Relaxed surfaces of Cu3Ga7Se18Al4N4H12 (C2)

Miller indices refer to the conventional cell with roughly a = 41.7 Å, b = 5.6 Å, c = 7.8 Å, beta = 100.8°. A slab's termination, or an adsorbate's site, needn't be the most stable one. Unless it was free, the lattice is the bulk crystal's, which may come from another functional.

A (100) slab (4 Al, 3 Cu, 7 Ga, 12 H, 4 N and 18 Se atoms), relaxed in r2SCAN+rVV10:
48
Lattice="5.5262 0 0 0 7.6857 0 0 0 33.8228" pbc="T T F"
H 4.425 3.617 7.04
H 4.432 7.377 7.015
N 4.065 3.632 7.989
N 4.077 7.373 7.966
H 3.456 0.497 8.08
H 3.439 2.826 8.107
H 3.43 4.429 8.097
H 3.44 6.58 8.087
Se 1.176 1.67 8.585
Se 1.309 5.503 8.939
Al 5.485 3.566 9.401
Al 5.494 7.45 9.386
Cu 2.716 5.525 11.121
Se 4 3.477 11.181
Se 4.01 7.56 11.155
Se 1.403 1.673 12.92
Ga 5.483 3.632 13.095
Se 1.404 5.529 13.121
Ga 5.428 7.413 13.135
Ga 2.717 1.615 15.025
Se 4.014 3.707 15.016
Se 3.977 7.277 15.003
Se 1.409 5.468 16.801
Ga 0.066 3.508 16.911
Cu 5.444 7.351 16.911
Se 1.409 1.549 17.022
Se 4.014 3.309 18.806
Ga 2.717 5.401 18.798
Se 3.977 7.425 18.82
Se 1.404 1.487 20.702
Ga 5.483 3.384 20.728
Ga 5.428 7.289 20.688
Se 1.403 5.343 20.903
Se 4 3.539 22.642
Cu 2.716 1.491 22.702
Se 4.01 7.142 22.668
Al 5.485 3.45 24.422
Al 5.494 7.252 24.437
Se 1.309 1.513 24.884
Se 1.176 5.346 25.238
H 3.44 0.436 25.736
H 3.43 2.587 25.726
H 3.439 4.19 25.715
H 3.456 6.519 25.743
N 4.065 3.384 25.834
N 4.077 7.328 25.856
H 4.425 3.399 26.783
H 4.432 7.325 26.808
